Relaxed crystal structures

NaNb2O4 (Pbcm), relaxed in r2SCAN:
{"group": "Pbcm", "cell": {"a": 5.101, "b": 12.052, "c": 5.872}, "sites": [["Na", "4d", 0.1865, 0.0033, 0.25], ["Nb", "4c", 0.3433, 0.25, 0], ["Nb", "4d", 0.1661, 0.7472, 0.25], ["O", "4d", 0.4908, 0.8508, 0.25], ["O", "4d", 0.4996, 0.6471, 0.25], ["O", "8e", 0.0088, 0.147, 0.5023]]}
